Relaxed point defects in ZrSc5N4 (P2/m)

Each is one defect in a periodic cell, named by the atoms that it adds and removes. Nearby atoms may have rearranged, and its site needn't be the most stable one. Unless it was free, the lattice is the bulk crystal's, which may come from another functional.

One N vacancy (N23Sc30Zr6, net moment 0.8 μB), relaxed in r2SCAN+rVV10:
59
Lattice="-5.5749 0 7.8932 5.5742 0 7.9121 5.5745 9.6437 0.0094" pbc="T T T"
N 1.86 3.215 1.343
N 4.636 8.035 1.352
Sc 0.949 1.607 2.503
Sc 3.704 6.432 2.487
Sc 1.871 0.004 5.419
Sc -0.931 1.607 5.407
Sc 4.649 1.607 5.373
Sc 1.871 3.211 5.419
Sc -0.936 4.821 5.394
Sc 4.643 4.827 5.414
Sc 1.864 6.425 5.426
Sc 7.438 6.433 5.436
Sc 4.638 8.038 5.403
Sc 1.872 9.634 5.411
N 0.939 1.607 6.559
N -1.861 3.216 6.554
N 3.714 3.218 6.559
N 0.945 4.825 6.562
N 6.514 4.82 6.57
N 3.717 6.433 6.565
N 0.939 8.038 6.56
N 6.519 8.034 6.571
N 3.714 9.642 6.564
N 9.289 9.641 6.568
Sc -2.847 1.607 7.857
Sc 2.775 1.607 7.904
Zr 0.018 3.249 7.881
Zr 5.577 3.208 7.908
Sc -2.779 4.807 7.901
Sc 2.781 4.816 7.911
Zr 0 6.415 7.908
Zr 5.575 6.443 7.917
Sc 8.356 8.042 7.921
Sc 2.795 8.051 7.91
Zr 5.593 9.609 7.89
N -3.715 -0.001 9.236
N 1.879 3.216 9.246
N 4.636 1.607 9.253
N -0.948 4.83 9.25
N 4.636 4.823 9.254
N 1.857 6.426 9.252
N 7.432 6.432 9.261
N 4.626 8.028 9.26
N 7.454 9.642 9.256
Sc 3.71 0.001 10.389
Sc 0.977 1.607 10.444
Sc 3.71 3.214 10.389
Sc -1.896 3.261 10.434
Sc 0.917 4.796 10.405
Sc 6.508 4.822 10.414
Sc 3.704 6.426 10.389
Sc 0.934 8.036 10.404
Sc 6.492 8.062 10.415
Sc 3.679 9.598 10.443
Sc 1.871 3.225 13.314
Sc 4.643 8.031 13.317
N 0.94 1.607 14.449
N 3.717 6.425 14.468
Zr 0.003 0.007 15.801
